Relaxed structures from a DFT study of these cases:
- a 2-atom Co cluster on graphene
- a single Co adatom on graphene
- a 3-atom Co cluster on graphene
- a 4-atom Co cluster on graphene
- a 5-atom Co cluster on graphene
- a 6-atom Co cluster on graphene

They can include metastable forms and reference structures, such as a clean host or a free molecule. Learned potentials proposed many of the starting structures, and made any amorphous part.

A slab (C50Co3, net moment 5.8 μB), relaxed in r2SCAN+rVV10:
53
Lattice="12.2745 0 0 6.1372 10.63 0 0 0 18.5" pbc="T T F"
C 1.228 2.126 1.945
C 12.277 2.833 1.949
C 0.001 0.004 1.962
C 2.455 0.007 1.963
C 4.909 0.002 1.996
C 9.821 0 1.993
C 1.228 0.712 1.951
C 3.683 0.71 1.972
C 6.136 0.706 2.009
C 8.594 0.704 2.008
C 11.048 0.707 1.97
C 3.679 2.125 1.964
C 6.132 2.118 2.015
C 8.599 2.116 2.013
C 11.053 2.122 1.96
C 2.453 2.834 1.952
C 4.902 2.83 1.986
C 7.366 2.813 2.036
C 9.829 2.828 1.981
C 4.891 4.243 1.998
C 9.838 4.24 1.989
C 12.278 4.249 1.961
C 14.724 4.249 1.964
C 3.673 4.956 1.987
C 11.055 4.956 1.979
C 13.501 4.96 1.971
C 8.602 6.385 2.048
C 11.057 6.377 2.011
C 13.501 6.376 1.995
C 15.945 6.377 2.017
C 4.89 7.097 2.039
C 9.838 7.098 2.035
C 12.277 7.087 2.008
C 14.724 7.087 2.01
C 7.366 8.525 1.995
C 9.824 8.515 2.015
C 12.275 8.505 2.016
C 14.728 8.505 2.016
C 17.18 8.513 2.014
C 6.137 9.221 1.984
C 8.593 9.224 1.984
C 11.05 9.217 2.01
C 13.502 9.213 2.016
C 15.955 9.215 2.008
C 13.502 10.629 2.015
C 7.366 4.239 2.053
C 8.607 4.947 2.055
C 6.119 4.955 2.065
C 6.125 6.383 2.057
C 7.369 7.106 2.062
Co 7.608 4.351 4.058
Co 6.145 6.151 4.073
Co 8.433 6.521 4.055

A slab (C50Co3, net moment 5.2 μB), relaxed in r2SCAN+rVV10:
53
Lattice="12.2745 0 0 6.1372 10.63 0 0 0 18.5" pbc="T T F"
C 11.054 4.947 1.937
C 8.577 6.378 1.937
C 11.052 6.375 1.869
C 9.814 7.09 1.869
C 12.289 7.087 1.937
C 9.813 8.518 1.937
C 2.451 0.002 2.006
C 4.91 0.015 2.021
C 7.367 0.003 2.035
C 9.82 0 2.035
C 12.273 0.001 2.017
C 1.225 0.71 2.016
C 3.682 0.713 2.021
C 6.138 0.713 2.035
C 8.593 0.708 2.04
C 11.046 0.707 2.028
C 1.23 2.125 2.016
C 3.683 2.127 2.028
C 6.136 2.127 2.04
C 8.591 2.122 2.035
C 11.047 2.122 2.021
C 2.456 2.834 2.017
C 4.91 2.835 2.035
C 7.362 2.832 2.035
C 9.819 2.819 2.021
C 12.278 2.833 2.006
C 2.459 4.25 2.006
C 7.352 4.245 2.022
C 9.817 4.238 1.974
C 12.286 4.243 1.976
C 4.909 4.251 2.029
C 3.684 4.96 2.018
C 6.134 4.959 2.022
C 8.581 4.952 1.973
C 13.509 4.956 1.979
C 3.685 6.377 2.017
C 6.134 6.38 2.008
C 13.515 6.372 1.977
C 4.907 7.088 2.017
C 7.351 7.092 1.977
C 14.732 7.084 2.008
C 7.358 8.508 1.98
C 12.285 8.512 1.973
C 14.733 8.505 2.022
C 17.183 8.505 2.018
C 6.133 9.215 2.006
C 8.58 9.222 1.976
C 11.049 9.227 1.974
C 13.514 9.22 2.022
C 15.957 9.213 2.029
Co 9.829 5.673 3.646
Co 11.039 7.788 3.645
Co 10.435 6.732 5.548

A slab (C50Co3, net moment 5 μB), relaxed in r2SCAN+rVV10:
53
Lattice="12.2745 0 0 6.1372 10.63 0 0 0 18.5" pbc="T T F"
C 9.816 0.015 1.863
C 8.58 0.722 1.914
C 11.049 0.72 1.945
C 4.915 7.069 1.916
C 4.921 8.494 1.865
C 6.148 9.209 1.947
C 15.959 9.214 1.853
C 0.009 0.005 1.992
C 4.909 0.001 2.042
C 7.359 0.01 1.969
C 1.238 0.714 2.048
C 6.133 0.713 2.005
C 3.683 2.126 2.041
C 6.135 2.129 1.995
C 8.588 2.129 1.951
C 11.047 2.141 1.996
C 4.909 2.834 2.013
C 7.361 2.837 1.977
C 9.82 2.84 1.978
C 12.274 2.838 2.037
C 4.911 4.248 1.995
C 2.455 4.25 2.04
C 7.365 4.252 1.984
C 9.819 4.255 2.006
C 12.273 4.253 2.049
C 3.683 4.955 2.003
C 6.137 4.956 1.978
C 8.592 4.961 1.996
C 11.046 4.96 2.037
C 3.687 6.368 1.968
C 6.137 6.373 1.953
C 8.594 6.376 2.007
C 11.047 6.378 2.049
C 7.369 7.085 1.98
C 9.819 7.086 2.039
C 14.728 7.071 2.014
C 7.377 8.496 1.998
C 14.722 8.5 1.963
C 8.595 9.211 2.039
C 13.488 9.22 2.017
C 2.458 0.002 2.053
C 3.683 0.71 2.052
C 1.23 2.127 2.052
C 2.456 2.835 2.051
C 13.501 4.958 2.054
C 13.498 6.372 2.053
C 12.269 7.084 2.056
C 9.819 8.502 2.051
C 12.267 8.503 2.056
C 11.044 9.213 2.057
Co 16.997 9.818 3.539
Co 14.952 8.653 3.97
Co 16.327 9.448 5.617

A slab (C50Co3, net moment 5 μB), relaxed in PBEsol:
53
Lattice="12.294 0 0 6.147 10.6469 0 0 0 18.5294" pbc="T T F"
C 8.607 10.637 1.682
C 3.698 0.707 1.766
C 8.601 9.211 1.819
C 1.22 0.709 1.875
C 7.363 8.502 1.908
C 9.838 8.505 1.918
C 11.073 9.221 1.945
C 11.083 10.646 1.879
C 7.379 0.002 2.027
C 6.161 0.716 1.965
C 8.606 0.712 2.047
C 11.053 0.713 2.046
C 3.699 2.135 1.973
C 6.156 2.134 1.975
C 8.606 2.131 2.03
C 11.055 2.132 2.035
C 13.51 2.139 1.994
C 4.933 2.848 1.994
C 7.38 2.843 2.009
C 9.832 2.841 2.037
C 12.283 2.847 2.037
C 2.456 2.852 2.042
C 4.922 4.261 2.037
C 7.378 4.26 2.016
C 9.834 4.26 2.037
C 6.149 4.969 2.027
C 8.606 4.968 2.017
C 6.145 6.386 2.016
C 8.606 6.383 1.989
C 11.065 6.386 2.05
C 4.917 7.096 2.038
C 7.373 7.092 1.968
C 9.835 7.086 1.998
C 12.304 8.514 2.038
C 17.207 8.513 2.03
C 6.14 9.214 1.968
C 18.429 10.641 2.004
C 9.831 0.001 2.062
C 12.291 4.262 2.069
C 14.752 4.279 2.08
C 3.689 4.975 2.067
C 11.063 4.969 2.058
C 13.523 4.975 2.087
C 13.524 6.393 2.088
C 15.982 6.391 2.071
C 12.295 7.099 2.066
C 14.753 7.1 2.084
C 14.754 8.519 2.074
C 13.526 9.227 2.051
C 15.98 9.227 2.062
Co 9.54 10.255 3.405
Co 1.25 0.469 3.833
Co 2.87 1.915 3.858

A slab (C50Co3, net moment 5 μB), relaxed in rev-vdW-DF2:
53
Lattice="12.3195 0 0 6.1598 10.669 0 0 0 18.5679" pbc="T T F"
C 3.705 0.707 1.83
C 8.625 10.661 1.777
C 7.379 8.521 1.935
C 9.859 8.522 1.919
C 8.619 9.231 1.856
C 11.097 9.239 1.944
C 11.106 10.667 1.904
C 7.395 0.001 2.031
C 1.227 0.717 1.966
C 6.173 0.716 1.985
C 3.699 2.14 2.028
C 6.166 2.138 2.003
C 8.623 2.134 2.037
C 11.08 2.136 2.027
C 13.539 2.152 1.97
C 7.394 2.847 2.024
C 9.853 2.846 2.03
C 2.455 2.859 2.026
C 4.938 2.853 2.027
C 12.311 2.854 2.002
C 4.93 4.271 2.049
C 7.392 4.268 2.024
C 9.854 4.268 2.019
C 12.317 4.273 2.026
C 6.161 4.979 2.036
C 8.623 4.977 2.011
C 11.086 4.979 2.024
C 13.55 4.985 2.046
C 6.157 6.399 2.023
C 8.623 6.396 1.982
C 11.088 6.399 2.017
C 4.927 7.111 2.044
C 7.388 7.108 1.977
C 9.856 7.1 1.98
C 12.322 7.112 2.032
C 4.926 8.532 2.044
C 12.33 8.53 2.016
C 6.155 9.236 2.001
C 13.555 9.245 2.04
C 18.471 10.665 2.046
C 9.853 0 2.068
C 8.624 0.713 2.052
C 11.079 0.715 2.06
C 14.781 4.282 2.053
C 3.696 4.985 2.06
C 3.696 6.403 2.063
C 13.553 6.405 2.054
C 14.784 7.115 2.065
C 14.786 8.536 2.064
C 16.015 9.246 2.067
Co 9.591 10.213 3.517
Co 1.281 0.512 4
Co 3.07 1.761 4.046

A slab (C50Co3, net moment 5 μB), relaxed in PBEsol:
53
Lattice="12.294 0 0 6.147 10.6469 0 0 0 18.5294" pbc="T T F"
C 9.827 7.102 1.85
C 11.071 4.955 1.939
C 8.589 6.387 1.941
C 11.073 6.384 1.85
C 12.31 7.099 1.941
C 9.828 8.532 1.939
C 0 0 2.018
C 2.455 0.002 2.009
C 4.918 0.019 2.029
C 7.38 0.003 2.044
C 9.836 -0.001 2.038
C 1.228 0.711 2.017
C 3.688 0.716 2.024
C 6.147 0.715 2.044
C 8.608 0.708 2.047
C 11.065 0.708 2.03
C 1.231 2.128 2.017
C 3.688 2.132 2.03
C 6.145 2.131 2.047
C 8.606 2.124 2.044
C 11.065 2.123 2.024
C 2.459 2.839 2.018
C 4.916 2.84 2.038
C 7.372 2.837 2.044
C 9.835 2.82 2.029
C 12.298 2.837 2.009
C 7.361 4.249 2.029
C 9.832 4.242 1.983
C 12.306 4.248 1.981
C 2.463 4.257 2.008
C 4.916 4.258 2.03
C 3.689 4.968 2.018
C 6.142 4.965 2.024
C 8.594 4.957 1.981
C 13.529 4.965 1.983
C 3.69 6.387 2.017
C 6.143 6.39 2.01
C 13.539 6.382 1.982
C 4.915 7.099 2.017
C 7.36 7.104 1.982
C 14.756 7.097 2.009
C 4.917 8.518 2.018
C 7.37 8.521 1.984
C 12.306 8.529 1.982
C 14.758 8.521 2.024
C 6.143 9.23 2.008
C 8.593 9.238 1.981
C 11.068 9.244 1.983
C 13.539 9.237 2.029
C 15.984 9.228 2.03
Co 9.856 5.712 3.547
Co 11.043 7.772 3.546
Co 10.451 6.742 5.335

A slab (C50Co3, net moment 5 μB), relaxed in rev-vdW-DF2:
53
Lattice="12.3195 0 0 6.1598 10.669 0 0 0 18.5679" pbc="T T F"
C 11.094 4.966 1.94
C 8.609 6.401 1.942
C 11.095 6.397 1.856
C 9.848 7.117 1.856
C 12.334 7.113 1.941
C 9.849 8.548 1.94
C -0.001 0 2.027
C 2.461 0.002 2.014
C 4.929 0.017 2.03
C 7.395 0.002 2.045
C 9.856 -0.001 2.045
C 1.23 0.712 2.025
C 3.696 0.717 2.029
C 6.16 0.716 2.045
C 11.087 0.71 2.038
C 1.234 2.132 2.025
C 3.695 2.136 2.038
C 8.624 2.13 2.045
C 11.088 2.128 2.029
C 2.464 2.845 2.027
C 4.927 2.846 2.045
C 7.388 2.843 2.045
C 9.855 2.828 2.03
C 12.323 2.843 2.014
C 2.468 4.266 2.016
C 4.927 4.268 2.038
C 7.378 4.259 2.029
C 9.853 4.253 1.983
C 12.331 4.258 1.983
C 3.696 4.979 2.027
C 6.156 4.976 2.029
C 8.613 4.969 1.982
C 13.557 4.975 1.988
C 3.697 6.4 2.025
C 6.157 6.404 2.015
C 13.566 6.396 1.983
C 4.926 7.114 2.025
C 7.378 7.118 1.984
C 14.787 7.111 2.014
C 4.927 8.536 2.027
C 7.386 8.539 1.988
C 12.33 8.545 1.981
C 14.787 8.538 2.029
C 6.156 9.249 2.016
C 16.017 9.247 2.038
C 8.612 9.256 1.983
C 11.091 9.261 1.983
C 13.565 9.256 2.029
C 8.625 0.71 2.05
C 6.158 2.136 2.05
Co 9.872 5.715 3.613
Co 11.071 7.797 3.612
Co 10.473 6.757 5.42

A slab (C50Co4, net moment 7 μB), relaxed in r2SCAN+rVV10:
54
Lattice="12.2745 0 0 6.1372 10.63 0 0 0 18.5" pbc="T T F"
C 7.364 0.015 1.804
C 13.502 9.197 1.804
C 6.135 0.723 1.909
C 8.588 0.724 1.948
C 12.278 8.488 1.948
C 14.733 8.49 1.908
C 0.004 0.003 2.05
C 2.451 0.006 2.045
C 4.9 0.013 1.998
C 9.83 0.005 2.03
C 1.224 0.712 2.047
C 3.664 0.72 2.021
C 11.06 0.718 2.043
C 3.676 2.133 2.011
C 6.136 2.145 1.962
C 8.595 2.149 1.976
C 11.051 2.132 2.029
C 13.502 2.129 2.035
C 2.45 2.837 2.022
C 4.904 2.84 1.999
C 9.82 2.841 2.013
C 12.273 2.835 2.03
C 7.364 2.851 1.971
C 12.274 4.25 2.017
C 2.455 4.252 2.01
C 4.91 4.254 2.01
C 7.367 4.263 2.001
C 9.821 4.256 2.02
C 3.681 4.958 2.01
C 6.136 4.961 2.01
C 8.592 4.962 2.017
C 11.045 4.957 2.02
C 13.499 4.951 2
C 3.688 6.373 1.999
C 6.143 6.376 2.022
C 8.594 6.377 2.03
C 11.046 6.371 2.013
C 13.503 6.363 1.971
C 4.916 7.08 2.011
C 7.366 7.083 2.035
C 9.815 7.081 2.029
C 12.271 7.064 1.976
C 14.731 7.069 1.962
C 4.93 8.493 2.021
C 7.368 8.501 2.047
C 9.806 8.495 2.043
C 6.143 9.208 2.045
C 8.587 9.211 2.05
C 11.036 9.207 2.031
C 15.968 9.199 1.999
Co 7.404 0.458 3.831
Co 13.463 8.753 3.83
Co 11.467 9.878 3.96
Co 15.537 9.963 3.959

A slab (C50Co4, net moment 6 μB), relaxed in r2SCAN+rVV10:
54
Lattice="12.2745 0 0 6.1372 10.63 0 0 0 18.5" pbc="T T F"
C 6.142 0.706 1.941
C 8.589 0.706 1.939
C 6.144 2.122 1.914
C 8.586 2.122 1.912
C 4.92 2.829 1.922
C 7.365 2.833 1.905
C 9.811 2.829 1.922
C 4.92 4.254 1.937
C 7.364 4.253 1.92
C 9.808 4.255 1.939
C 6.143 4.965 1.94
C 8.585 4.965 1.942
C 3.693 0.701 2.001
C 11.037 0.7 1.999
C 3.707 2.116 1.97
C 11.023 2.116 1.967
C 2.477 4.253 2.048
C 3.708 4.971 1.98
C 11.023 4.969 1.984
C 3.692 6.385 2.01
C 6.14 6.38 1.982
C 8.588 6.38 1.983
C 11.036 6.384 2.014
C 4.915 7.09 2.005
C 7.364 7.093 2.004
C 9.814 7.09 2.008
C 12.267 7.098 2.039
C 14.737 7.099 2.037
C 7.365 8.503 2.046
C 9.821 8.504 2.025
C 12.273 8.508 2.016
C 14.729 8.509 2.014
C 17.182 8.505 2.023
C 11.047 9.214 2.008
C 13.501 9.214 1.994
C 15.956 9.213 2.006
C 11.054 10.626 1.978
C 13.503 10.627 1.955
C 15.95 10.625 1.975
C 1.227 0.693 2.126
C 1.228 2.116 2.102
C 2.481 2.833 2.057
C 12.249 2.832 2.059
C 12.252 4.252 2.051
C 13.503 4.973 2.112
C 13.502 6.398 2.055
C 6.134 9.21 2.052
C 8.597 9.212 2.052
C 8.606 10.62 2.067
C 18.397 10.618 2.067
Co 1.23 1.75 4.021
Co 12.318 3.748 4.05
Co 2.411 3.757 4.045
Co 13.496 5.732 4.13

A slab (C50Co4, net moment 7 μB), relaxed in r2SCAN+rVV10:
54
Lattice="12.2745 0 0 6.1372 10.63 0 0 0 18.5" pbc="T T F"
C 4.912 8.495 1.846
C 15.945 9.208 1.8
C 9.817 0.016 1.897
C 4.915 7.068 1.913
C 14.708 8.501 1.859
C 6.152 9.212 1.927
C 13.479 9.215 1.915
C 0.012 0.011 1.988
C 2.463 0.004 2.024
C 4.91 0.001 2.02
C 7.352 0 1.974
C 1.241 0.717 2.027
C 3.684 0.71 2.038
C 6.13 0.71 2.021
C 8.579 0.715 2
C 11.05 0.725 1.971
C 1.233 2.13 2.048
C 6.139 2.128 2.046
C 8.59 2.138 2.04
C 11.05 2.139 2.02
C 9.816 2.842 2.031
C 12.275 2.837 2.045
C 4.912 4.249 2.042
C 7.367 4.254 2.038
C 9.821 4.256 2.037
C 12.276 4.253 2.049
C 3.682 4.947 2.042
C 6.139 4.958 2.019
C 8.592 4.96 2.031
C 11.047 4.961 2.037
C 13.5 4.959 2.048
C 3.683 6.367 1.979
C 6.149 6.369 1.968
C 8.597 6.376 2.014
C 11.046 6.377 2.02
C 13.491 6.371 2.013
C 7.37 7.078 1.982
C 9.819 7.084 2.016
C 12.27 7.083 1.995
C 14.719 7.08 1.954
C 7.382 8.498 1.986
C 9.823 8.503 2.018
C 12.268 8.504 1.967
C 8.599 9.212 2.018
C 11.043 9.213 2.005
C 3.686 2.127 2.054
C 2.458 2.834 2.06
C 4.911 2.833 2.055
C 7.363 2.838 2.05
C 2.458 4.25 2.057
Co 15.991 8.075 3.587
Co 5.721 9.447 3.915
Co 15.811 10.421 3.934
Co 16.51 9.019 5.574

A slab (C50Co4, net moment 7 μB), relaxed in r2SCAN+rVV10:
54
Lattice="12.2745 0 0 6.1372 10.63 0 0 0 18.5" pbc="T T F"
C 7.37 2.819 1.939
C 4.893 4.25 1.946
C 7.369 4.25 1.862
C 6.132 4.963 1.865
C 8.609 4.964 1.944
C 6.131 6.393 1.937
C 2.454 0.001 2.046
C 9.822 0 2.014
C 12.274 0.002 2.032
C 1.226 0.708 2.04
C 3.678 0.706 2.041
C 6.136 0.691 2.024
C 8.595 0.706 2.004
C 11.046 0.708 2.017
C 3.669 2.118 2.028
C 6.136 2.111 1.98
C 8.604 2.117 1.969
C 11.05 2.125 2.003
C 13.5 2.126 2.032
C 2.449 2.832 2.025
C 4.898 2.825 1.982
C 9.824 2.831 1.971
C 12.274 2.834 2.017
C 9.835 4.248 1.974
C 12.277 4.252 2.014
C 14.726 4.254 2.004
C 3.667 4.965 1.971
C 11.05 4.96 2.005
C 13.499 4.961 2.012
C 8.606 6.388 1.976
C 11.053 6.381 2.02
C 13.502 6.379 2.013
C 15.952 6.382 1.967
C 4.897 7.095 1.968
C 7.367 7.099 1.983
C 9.834 7.095 2.021
C 12.277 7.087 2.026
C 14.726 7.088 2
C 7.366 8.521 2.029
C 9.824 8.507 2.038
C 12.277 8.504 2.034
C 14.73 8.505 2.013
C 17.181 8.507 2.005
C 6.136 9.217 2.026
C 8.591 9.216 2.042
C 11.048 9.211 2.042
C 13.503 9.21 2.027
C 15.955 9.213 2.013
C 11.047 10.627 2.039
C 13.504 10.626 2.021
Co 6.16 3.561 3.641
Co 7.356 5.644 3.634
Co 7.698 4.064 5.319
Co 5.777 5.19 5.315

A slab (C50Co4, net moment 6 μB), relaxed in r2SCAN+rVV10:
54
Lattice="12.2745 0 0 6.1372 10.63 0 0 0 18.5" pbc="T T F"
C 9.819 4.255 1.835
C 8.579 4.965 1.843
C 7.345 4.247 1.901
C 12.291 4.246 1.914
C 6.133 4.959 1.937
C 11.06 4.964 1.862
C 8.583 6.386 1.931
C 11.054 6.386 1.948
C 2.456 0 2.05
C 1.23 0.708 2.036
C 3.683 0.709 2.045
C 1.233 2.123 1.998
C 3.682 2.124 2.015
C 6.132 2.124 2.01
C 8.581 2.118 2.033
C 11.061 2.116 2.005
C 2.459 2.834 1.993
C 4.907 2.835 1.996
C 7.353 2.834 1.971
C 9.823 2.826 1.973
C 12.285 2.832 1.96
C 2.458 4.25 1.978
C 4.905 4.25 1.973
C 3.682 4.961 1.983
C 13.505 4.958 1.954
C 3.681 6.378 1.995
C 6.133 6.382 1.964
C 13.504 6.38 1.986
C 4.907 7.088 2
C 7.352 7.095 1.984
C 9.819 7.096 1.988
C 12.287 7.094 2.007
C 14.731 7.087 2.013
C 4.909 8.503 2.036
C 7.362 8.506 2.031
C 14.729 8.502 2.049
C 6.136 9.212 2.045
C 8.593 9.216 2.05
C 4.909 0.001 2.06
C 6.136 0.709 2.054
C 8.59 0.701 2.071
C 11.052 0.704 2.051
C 9.819 8.516 2.05
C 12.277 8.505 2.051
C 11.047 9.216 2.062
C 13.503 9.212 2.065
C 15.956 9.212 2.056
C 6.14 10.628 2.05
C 13.5 10.628 2.072
C 15.957 10.624 2.065
Co 9.794 5.43 3.503
Co 9.636 3.061 3.988
Co 8.586 4.614 5.292
Co 10.866 4.602 5.314

A slab (C50Co4, net moment 7.3 μB), relaxed in r2SCAN+rVV10:
54
Lattice="12.2745 0 0 6.1372 10.63 0 0 0 18.5" pbc="T T F"
C 6.123 2.122 1.871
C 8.61 2.13 1.94
C 4.894 2.829 1.935
C 7.379 2.839 1.888
C 1.226 0.707 1.982
C 3.669 0.701 1.964
C 6.122 0.705 1.991
C 8.61 0.705 2.009
C 11.056 0.706 1.99
C 3.665 2.12 1.954
C 11.055 2.125 1.977
C 13.5 2.125 1.978
C 2.446 2.836 1.974
C 9.837 2.84 1.96
C 12.277 2.836 1.979
C 4.892 4.256 2.009
C 7.381 4.256 2.01
C 9.832 4.26 1.97
C 12.276 4.253 1.982
C 14.72 4.255 1.987
C 3.665 4.968 2.007
C 8.61 4.972 2.001
C 11.054 4.966 1.983
C 13.498 4.963 1.995
C 8.597 6.384 2.022
C 11.049 6.38 2.005
C 13.499 6.378 2.018
C 15.951 6.381 2.034
C 4.909 7.091 2.046
C 7.366 7.091 2.036
C 9.822 7.088 2.015
C 12.274 7.086 2.019
C 14.726 7.086 2.034
C 4.912 8.505 2.034
C 7.365 8.505 2.021
C 9.818 8.502 2.014
C 12.273 8.499 2.031
C 14.729 8.5 2.045
C 6.14 9.212 2.019
C 8.591 9.21 2.004
C 11.042 9.207 2.016
C 15.963 9.21 2.034
C 6.141 10.628 1.997
C 8.585 10.625 1.981
C 11.03 10.618 1.989
C 15.974 10.623 2.01
C 6.135 4.97 2.073
C 6.137 6.395 2.055
C 13.501 9.196 2.051
C 13.503 10.621 2.063
Co 5.722 1.883 3.92
Co 7.692 3.09 3.94
Co 7.685 0.671 4.014
Co 5.759 4.321 4.016

A slab (C50Co4, net moment 7.3 μB), relaxed in r2SCAN+rVV10:
54
Lattice="12.2745 0 0 6.1372 10.63 0 0 0 18.5" pbc="T T F"
C 7.361 0.014 1.865
C 6.133 0.725 1.931
C 14.733 8.487 1.931
C 13.505 9.198 1.865
C 0.004 0.002 2.044
C 2.45 0.004 2.033
C 4.897 0.013 2.003
C 1.227 0.712 2.035
C 3.668 0.72 2.008
C 8.588 0.724 1.992
C 3.676 2.132 1.991
C 6.134 2.144 1.957
C 8.594 2.147 1.994
C 11.05 2.13 2.034
C 13.5 2.128 2.021
C 2.451 2.837 2
C 4.905 2.842 1.979
C 9.822 2.842 2.021
C 12.275 2.835 2.023
C 7.366 2.85 1.969
C 2.454 4.25 1.988
C 12.273 4.249 2.009
C 4.91 4.255 1.984
C 7.366 4.261 1.987
C 9.82 4.255 2.019
C 3.683 4.958 1.984
C 6.138 4.963 1.988
C 8.594 4.964 2.009
C 11.047 4.958 2.019
C 13.501 4.952 1.987
C 3.687 6.371 1.979
C 6.141 6.376 2
C 8.592 6.377 2.023
C 11.044 6.371 2.021
C 13.501 6.363 1.969
C 4.916 7.08 1.991
C 7.366 7.085 2.021
C 9.816 7.083 2.034
C 12.273 7.066 1.994
C 14.733 7.068 1.957
C 4.924 8.493 2.007
C 7.365 8.501 2.035
C 12.279 8.489 1.992
C 6.142 9.209 2.033
C 8.588 9.211 2.044
C 15.969 9.199 2.002
C 9.829 0.003 2.062
C 11.061 0.717 2.051
C 9.806 8.495 2.051
C 11.038 9.21 2.062
Co 7.394 0.447 3.904
Co 13.472 8.764 3.904
Co 11.444 9.844 4.019
Co 15.56 9.998 4.019

A slab (C50Co4, net moment 6.7 μB), relaxed in r2SCAN+rVV10:
54
Lattice="12.2745 0 0 6.1372 10.63 0 0 0 18.5" pbc="T T F"
C 4.912 8.494 1.845
C 15.946 9.209 1.801
C 9.816 0.014 1.906
C 4.917 7.067 1.91
C 14.708 8.5 1.855
C 6.152 9.212 1.931
C 13.48 9.216 1.911
C 0.012 0.01 1.997
C 2.463 0.004 2.025
C 4.908 0 2.015
C 7.351 -0.001 1.968
C 1.242 0.718 2.032
C 3.685 0.711 2.035
C 6.132 0.711 2.014
C 8.579 0.717 2
C 11.052 0.725 1.978
C 6.136 2.126 2.042
C 8.588 2.137 2.039
C 11.049 2.137 2.025
C 7.363 2.838 2.047
C 9.817 2.842 2.032
C 12.277 2.838 2.049
C 4.911 4.249 2.038
C 7.367 4.253 2.036
C 9.82 4.254 2.038
C 3.683 4.949 2.038
C 6.141 4.958 2.016
C 8.592 4.96 2.03
C 11.047 4.961 2.039
C 13.5 4.96 2.049
C 3.684 6.368 1.973
C 6.149 6.367 1.966
C 8.596 6.375 2.014
C 11.045 6.377 2.021
C 13.489 6.371 2.014
C 7.372 7.079 1.982
C 9.82 7.086 2.017
C 12.27 7.084 1.996
C 14.72 7.081 1.957
C 7.381 8.497 1.989
C 9.822 8.503 2.016
C 12.268 8.504 1.965
C 8.6 9.213 2.018
C 11.044 9.214 2.001
C 1.232 2.13 2.053
C 3.685 2.127 2.052
C 2.459 2.836 2.061
C 4.912 2.834 2.051
C 2.456 4.25 2.057
C 12.274 4.253 2.052
Co 15.992 8.072 3.575
Co 5.718 9.441 3.917
Co 15.826 10.427 3.94
Co 16.495 9.001 5.57

A slab (C50Co4, net moment 6 μB), relaxed in r2SCAN+rVV10:
54
Lattice="12.2745 0 0 6.1372 10.63 0 0 0 18.5" pbc="T T F"
C 6.125 9.22 1.684
C 12.271 0.014 1.796
C 17.17 8.501 1.797
C 9.808 0.007 1.911
C 11.037 0.728 1.879
C 7.367 8.504 1.892
C 15.936 9.211 1.879
C 2.468 0.01 1.987
C 4.915 0.002 2.049
C 7.363 0.001 2.027
C 1.237 0.72 1.959
C 3.699 0.718 2.045
C 8.579 0.716 2.003
C 8.59 2.127 2.028
C 11.045 2.144 1.975
C 13.504 2.137 2.017
C 9.821 2.839 2.02
C 12.274 2.842 2.006
C 9.823 4.253 2.042
C 12.276 4.254 2.039
C 6.138 4.941 2.047
C 8.597 4.96 2.044
C 11.049 4.96 2.042
C 6.135 6.361 1.991
C 8.607 6.367 2.022
C 11.052 6.375 2.042
C 13.501 6.375 2.039
C 15.948 6.37 2.018
C 4.904 7.073 1.962
C 7.37 7.074 1.972
C 9.828 7.082 2.027
C 12.276 7.085 2.041
C 14.723 7.083 2.006
C 9.837 8.497 2.02
C 12.275 8.501 2.041
C 14.712 8.496 1.976
C 8.607 9.214 1.966
C 11.05 9.209 2.042
C 13.499 9.209 2.019
C 6.138 0.709 2.054
C 3.686 2.128 2.064
C 6.138 2.126 2.063
C 2.454 2.837 2.057
C 4.911 2.834 2.072
C 7.365 2.834 2.054
C 4.91 4.247 2.064
C 7.365 4.247 2.051
C 2.454 4.252 2.062
C 3.68 4.959 2.058
C 13.502 4.96 2.051
Co 17.378 9.805 3.427
Co 6.324 7.684 3.742
Co 7.55 9.797 3.724
Co 6.079 9.254 5.36

A slab (C50Co4, net moment 6 μB), relaxed in PBEsol:
54
Lattice="12.294 0 0 6.147 10.6469 0 0 0 18.5294" pbc="T T F"
C 6.138 2.124 1.739
C 7.391 2.847 1.849
C 3.667 0.698 1.899
C 6.129 0.702 1.868
C 3.666 2.119 1.907
C 4.902 2.828 1.871
C 11.045 10.633 1.904
C 1.223 0.708 1.99
C 11.069 0.709 2.049
C 8.627 2.14 1.969
C 11.073 2.132 2.011
C 13.52 2.128 1.992
C 2.448 2.838 1.977
C 12.297 2.841 2.002
C 9.857 2.85 1.976
C 4.907 4.257 2.041
C 7.396 4.272 1.969
C 9.853 4.269 1.954
C 12.298 4.26 1.995
C 14.747 4.26 2.019
C 8.626 4.982 1.975
C 11.075 4.974 1.977
C 13.523 4.97 2.023
C 8.612 6.395 2.01
C 11.069 6.391 1.995
C 13.523 6.388 2.046
C 7.378 7.103 2.048
C 9.839 7.099 2.001
C 12.295 7.097 2.022
C 7.375 8.518 2.035
C 9.832 8.515 1.991
C 12.292 8.512 2.018
C 8.601 9.223 1.989
C 11.059 9.219 1.975
C 6.147 10.645 2.036
C 8.593 10.64 1.955
C 13.517 10.64 2.04
C 8.617 0.706 2.072
C 3.674 4.973 2.063
C 6.149 4.98 2.069
C 6.149 6.405 2.082
C 15.979 6.39 2.092
C 4.917 7.102 2.095
C 14.752 7.098 2.083
C 4.919 8.518 2.09
C 14.753 8.514 2.093
C 6.147 9.227 2.058
C 13.521 9.214 2.063
C 15.986 9.225 2.096
C 15.998 10.64 2.084
Co 5.6 1.815 3.605
Co 7.574 2.929 3.838
Co 7.669 0.756 3.931
Co 5.755 4.133 3.922
